Relaxed structures: LaFeAl4

In LaFeAl4, one Al atom in 16 (next to 6 Al, 2 Fe and 4 La) was replaced by Zn, Cd or Pb. All runs used one cell of 24 atoms, in which the atoms and the lattice relaxed.

LaFeAl4 (Pmma), relaxed in HSE06:
{"group": "Pmma", "cell": {"a": 7.665, "b": 4.057, "c": 6.988}, "sites": [["Al", "2a", 0, 0, 0], ["Al", "2f", 0.25, 0.5, 0.0403], ["Al", "4j", 0.0732, 0.5, 0.7103], ["Fe", "2e", 0.25, 0, 0.8194], ["La", "2e", 0.25, 0, 0.3865]]}

LaFeAl4 (Pmma), relaxed in HISS:
{"group": "Pmma", "cell": {"a": 7.636, "b": 4.052, "c": 6.974}, "sites": [["Al", "2a", 0, 0, 0], ["Al", "2f", 0.25, 0.5, 0.0409], ["Al", "4j", 0.0734, 0.5, 0.7121], ["Fe", "2e", 0.25, 0, 0.8213], ["La", "2e", 0.25, 0, 0.3887]]}

Zn substituting for Al (next to 6 Al, 2 Fe and 4 La) in LaFeAl4 (Pmma), 1 in 16, relaxed in r2SCAN:
24
Lattice="0.0244 4.0558 7.03 0.0244 -4.0558 7.03 7.6802 -4.0558 0.0271" pbc="T T T"
Al 4.409 -2.028 2.041
La 1.907 0.008 2.721
La 5.766 -4.058 4.347
Al 0.584 -2.028 5.016
Al 3.304 -2.028 5.01
Zn 0.528 2.028 5.014
Fe 1.985 -4.029 5.758
Fe 1.985 -0.027 5.758
Al 5.79 -6.084 6.762
Al 5.79 -2.028 6.774
Al 0.03 0 7.009
Al 3.872 -4.071 7.064
Al 3.872 0.015 7.064
Al 1.962 -2.028 7.318
Al 1.913 2.028 7.297
Fe 5.796 -4.055 8.336
Fe 5.796 -0.001 8.336
Al 7.142 -6.084 9.052
Al 4.435 -2.028 9.076
Al 7.151 -2.028 9.074
La 1.931 -0.008 9.751
La 5.79 -4.053 11.376
Al 3.3 -2.028 12.053
Al 0.055 0 14.039

Zn substituting for Al (next to 6 Al, 2 Fe and 4 La) in LaFeAl4 (Pmma), 1 in 16, relaxed in PBEsol:
24
Lattice="0.0209 4.0421 6.9213 0.0209 -4.0421 6.9213 7.6414 -4.0421 0.023" pbc="T T T"
Al 4.369 -2.021 2.054
La 1.898 0.009 2.672
La 5.737 -4.044 4.285
Al 0.562 -2.021 4.891
Al 3.305 -2.021 4.888
Zn 0.502 2.021 4.883
Fe 1.969 -4.018 5.626
Fe 1.969 -0.024 5.626
Al 5.761 -6.063 6.665
Al 5.756 -2.021 6.67
Al 0.026 0.004 6.9
Al 3.848 -4.056 6.952
Al 3.848 0.014 6.952
Al 1.946 -2.021 7.199
Al 1.897 2.021 7.172
Fe 5.763 -4.042 8.243
Fe 5.763 0 8.243
Al 7.122 -6.063 8.969
Al 4.391 -2.021 8.978
Al 7.127 -2.021 8.977
La 1.919 -0.009 9.593
La 5.758 -4.04 11.207
Al 3.296 -2.021 11.82
Al 0.047 -0.004 13.821

Zn substituting for Al (next to 6 Al, 2 Fe and 4 La) in LaFeAl4 (Pmma), 1 in 16, relaxed in HSE06:
24
Lattice="0.0242 4.0588 6.9916 0.0242 -4.0588 6.9916 7.6696 -4.0588 0.0268" pbc="T T T"
Al 4.397 -2.029 2.047
La 1.903 0.004 2.715
La 5.744 -4.067 4.311
Zn 0.557 2.029 4.921
Al 0.558 -2.029 4.972
Al 3.263 -2.029 4.952
Fe 1.989 -4.023 5.746
Fe 1.989 -0.036 5.746
Al 5.783 -6.088 6.718
Al 5.779 -2.029 6.773
Al 3.862 -4.093 7.036
Al 0.039 -4.036 6.974
Al 0.039 -0.023 6.974
Al 3.862 0.035 7.036
Al 1.961 -2.029 7.282
Al 1.911 2.029 7.26
Fe 5.791 -4.036 8.259
Fe 5.791 -0.023 8.259
Al 7.14 -6.088 9.025
Al 7.151 -2.029 9.049
Al 4.423 -2.029 9.054
La 1.927 -0.004 9.706
La 5.768 -4.05 11.303
Al 3.32 -2.029 11.976

Zn substituting for Al (next to 6 Al, 2 Fe and 4 La) in LaFeAl4 (Pmma), 1 in 16, relaxed in HISS:
24
Lattice="0.0306 4.0667 6.9628 0.0306 -4.0667 6.9628 7.6488 -4.0667 0.0337" pbc="T T T"
Al 4.385 -2.033 2.028
La 1.901 0.006 2.719
La 5.734 -4.071 4.279
Zn 0.53 2.033 4.926
Al 0.558 -2.033 4.957
Al 3.254 -2.033 4.957
Fe 1.992 -4.015 5.748
Fe 1.992 -0.052 5.748
Al 5.776 -6.1 6.687
Al 5.796 -2.033 6.736
Al 0.037 -0.007 6.937
Al 3.864 -4.092 7.006
Al 3.864 0.025 7.006
Al 1.941 -2.033 7.242
Al 1.913 2.033 7.24
Fe 5.775 -4.04 8.225
Fe 5.775 -0.027 8.225
Al 7.131 -6.1 8.995
Al 4.452 -2.033 9.008
Al 7.157 -2.033 9.009
La 1.931 -0.006 9.682
La 5.765 -4.063 11.242
Al 3.31 -2.033 11.94
Al 0.068 0.007 13.9

Cd substituting for Al (next to 6 Al, 2 Fe and 4 La) in LaFeAl4 (Pmma), 1 in 16, relaxed in r2SCAN:
24
Lattice="0.027 4.0654 7.0556 0.027 -4.0654 7.0556 7.7443 -4.0654 0.0299" pbc="T T T"
Al 4.467 -2.033 2.049
La 1.952 -0.016 2.711
La 5.756 -4.104 4.358
Cd 0.446 2.033 4.896
Al 0.597 -2.033 5.046
Al 3.331 -2.033 5.046
Fe 2.03 -4.019 5.819
Fe 2.03 -0.046 5.819
Al 5.849 -6.098 6.8
Al 5.831 -2.033 6.801
Al 3.921 -4.085 7.102
Al 0.04 -4.04 7.052
Al 0.04 -0.025 7.052
Al 3.921 0.019 7.102
Al 1.934 2.033 7.324
Al 1.998 -2.033 7.356
Fe 5.849 -4.063 8.365
Fe 5.849 -0.002 8.365
Al 7.202 -6.098 9.108
Al 4.478 -2.033 9.096
Al 7.212 -2.033 9.099
La 1.979 0.016 9.766
La 5.783 -4.026 11.413
Al 3.34 -2.033 12.12

Cd substituting for Al (next to 6 Al, 2 Fe and 4 La) in LaFeAl4 (Pmma), 1 in 16, relaxed in PBEsol:
24
Lattice="0.0318 4.0498 6.9534 0.0318 -4.0498 6.9534 7.7045 -4.0498 0.035" pbc="T T T"
Al 4.426 -2.025 2.07
La 1.939 -0.011 2.669
La 5.732 -4.085 4.305
Cd 0.438 2.025 4.813
Al 0.582 -2.025 4.924
Al 3.339 -2.025 4.926
Fe 2.025 -4.003 5.698
Fe 2.025 -0.047 5.698
Al 5.822 -6.075 6.709
Al 5.808 -2.025 6.71
Al 0.044 -4.032 6.945
Al 0.044 -0.018 6.945
Al 3.906 -4.066 7
Al 3.906 0.016 7
Al 1.99 -2.025 7.245
Al 1.934 2.025 7.216
Fe 5.824 -4.048 8.284
Fe 5.824 -0.001 8.284
Al 7.185 -6.075 9.018
Al 4.442 -2.025 9.012
Al 7.198 -2.025 9.019
La 1.971 0.011 9.622
La 5.764 -4.015 11.258
Al 3.343 -2.025 11.897

Cd substituting for Al (next to 6 Al, 2 Fe and 4 La) in LaFeAl4 (Pmma), 1 in 16, relaxed in HSE06:
24
Lattice="0.033 4.0624 7.0155 0.033 -4.0624 7.0155 7.7338 -4.0624 0.0364" pbc="T T T"
Al 4.453 -2.031 2.055
La 1.951 -0.014 2.709
La 5.745 -4.1 4.321
Cd 0.458 2.031 4.854
Al 0.579 -2.031 4.994
Al 3.306 -2.031 4.993
Fe 2.042 -4.007 5.811
Fe 2.042 -0.055 5.811
Al 5.846 -6.094 6.755
Al 5.838 -2.031 6.788
Al 0.05 -4.028 7.012
Al 0.05 -0.035 7.012
Al 3.921 -4.092 7.07
Al 3.921 0.03 7.07
Al 2.003 -2.031 7.312
Al 1.943 2.031 7.291
Fe 5.845 -4.048 8.293
Fe 5.845 -0.015 8.293
Al 7.201 -6.094 9.076
Al 4.477 -2.031 9.073
Al 7.225 -2.031 9.08
La 1.984 0.014 9.724
La 5.778 -4.025 11.336
Al 3.363 -2.031 12.04

Cd substituting for Al (next to 6 Al, 2 Fe and 4 La) in LaFeAl4 (Pmma), 1 in 16, relaxed in HISS:
24
Lattice="0.0385 4.0751 6.9841 0.0385 -4.0751 6.9841 7.7101 -4.0751 0.0424" pbc="T T T"
Al 4.443 -2.038 2.027
La 1.95 -0.014 2.713
La 5.734 -4.11 4.285
Cd 0.447 2.038 4.85
Al 0.579 -2.038 4.977
Al 3.294 -2.038 5.005
Fe 2.042 -4.009 5.805
Fe 2.042 -0.066 5.805
Al 5.84 -6.113 6.723
Al 5.848 -2.038 6.746
Al 0.044 -4.059 6.975
Al 3.918 -4.092 7.036
Al 0.044 -0.016 6.975
Al 3.918 0.017 7.036
Al 1.973 -2.038 7.272
Al 1.939 2.038 7.269
Fe 5.819 -4.062 8.26
Fe 5.819 -0.013 8.26
Al 7.193 -6.113 9.043
Al 4.51 -2.038 9.025
Al 7.233 -2.038 9.04
La 1.989 0.014 9.697
La 5.772 -4.04 11.269
Al 3.346 -2.038 11.994

Pb substituting for Al (next to 6 Al, 2 Fe and 4 La) in LaFeAl4 (Pmma), 1 in 16, relaxed in r2SCAN:
24
Lattice="0.0108 4.0879 7.0632 0.0108 -4.0879 7.0632 7.7558 -4.0879 0.0119" pbc="T T T"
Al 4.469 -2.044 2.027
La 1.976 -0.027 2.707
La 5.75 -4.121 4.34
Pb 0.449 2.044 4.855
Al 0.593 -2.044 5.061
Al 3.307 -2.044 5.058
Fe 1.99 -4.065 5.827
Fe 1.99 -0.023 5.827
Al 5.816 -6.132 6.766
Al 5.79 -2.044 6.82
Al 3.905 -4.094 7.086
Al 0.032 -4.041 7.103
Al 0.032 -0.047 7.103
Al 3.905 0.006 7.086
Al 1.988 -2.044 7.362
Al 1.96 2.044 7.362
Fe 5.837 -4.085 8.355
Fe 5.837 -0.003 8.355
Al 7.169 -6.132 9.028
Al 4.465 -2.044 9.109
Al 7.2 -2.044 9.091
La 1.986 0.027 9.77
La 5.761 -4.055 11.404
Al 3.366 -2.044 12.148

Pb substituting for Al (next to 6 Al, 2 Fe and 4 La) in LaFeAl4 (Pmma), 1 in 16, relaxed in PBEsol:
24
Lattice="0.0152 4.0692 6.9772 0.0152 -4.0692 6.9772 7.7179 -4.0692 0.0167" pbc="T T T"
Al 4.433 -2.035 2.055
La 1.963 -0.023 2.665
La 5.729 -4.099 4.302
Pb 0.446 2.035 4.78
Al 3.309 -2.035 4.948
Al 0.579 -2.035 4.95
Fe 1.985 -4.048 5.726
Fe 1.985 -0.021 5.726
Al 5.788 -6.104 6.691
Al 5.77 -2.035 6.75
Al 3.891 -4.074 7.002
Al 0.035 -4.025 7.013
Al 0.035 -0.044 7.013
Al 3.891 0.005 7.002
Al 1.982 -2.035 7.263
Al 1.959 2.035 7.273
Fe 5.812 -4.066 8.286
Fe 5.812 -0.003 8.286
Al 7.149 -6.104 8.956
Al 4.434 -2.035 9.045
Al 7.185 -2.035 9.034
La 1.979 0.023 9.642
La 5.744 -4.039 11.279
Al 3.367 -2.035 11.952

Pb substituting for Al (next to 6 Al, 2 Fe and 4 La) in LaFeAl4 (Pmma), 1 in 16, relaxed in HSE06:
24
Lattice="0.0156 4.0757 7.0165 0.0156 -4.0757 7.0165 7.7486 -4.0757 0.0172" pbc="T T T"
Al 4.452 -2.038 2.032
La 1.969 -0.018 2.703
La 5.747 -4.107 4.3
Pb 0.446 2.038 4.825
Al 0.587 -2.038 5.002
Al 3.306 -2.038 5.013
Fe 1.998 -4.047 5.803
Fe 1.998 -0.029 5.803
Al 5.812 -6.113 6.718
Al 5.805 -2.038 6.779
Al 3.907 -4.08 7.043
Al 3.907 0.004 7.043
Al 0.036 -4.036 7.053
Al 0.036 -0.04 7.053
Al 1.993 -2.038 7.311
Al 1.968 2.038 7.325
Fe 5.838 -4.074 8.287
Fe 5.838 -0.002 8.287
Al 7.164 -6.113 8.992
Al 4.463 -2.038 9.072
Al 7.214 -2.038 9.057
La 1.984 0.018 9.719
La 5.762 -4.045 11.317
Al 3.381 -2.038 12.05

Pb substituting for Al (next to 6 Al, 2 Fe and 4 La) in LaFeAl4 (Pmma), 1 in 16, relaxed in HISS:
24
Lattice="0.0189 4.0689 6.9993 0.0189 -4.0689 6.9993 7.7244 -4.0689 0.0208" pbc="T T T"
Al 4.437 -2.034 2.013
La 1.961 -0.015 2.706
La 5.728 -4.099 4.279
Pb 0.442 2.034 4.818
Al 0.584 -2.034 4.993
Al 3.289 -2.034 5.018
Fe 1.999 -4.035 5.802
Fe 1.999 -0.034 5.802
Al 5.798 -6.103 6.698
Al 5.802 -2.034 6.766
Al 3.899 -4.072 7.03
Al 0.037 -4.031 7.034
Al 0.037 -0.038 7.034
Al 3.899 0.004 7.03
Al 1.991 -2.034 7.293
Al 1.965 2.034 7.313
Fe 5.822 -4.067 8.258
Fe 5.822 -0.002 8.258
Al 7.141 -6.103 8.97
Al 4.461 -2.034 9.047
Al 7.204 -2.034 9.034
La 1.98 0.015 9.705
La 5.747 -4.039 11.278
Al 3.379 -2.034 12.033
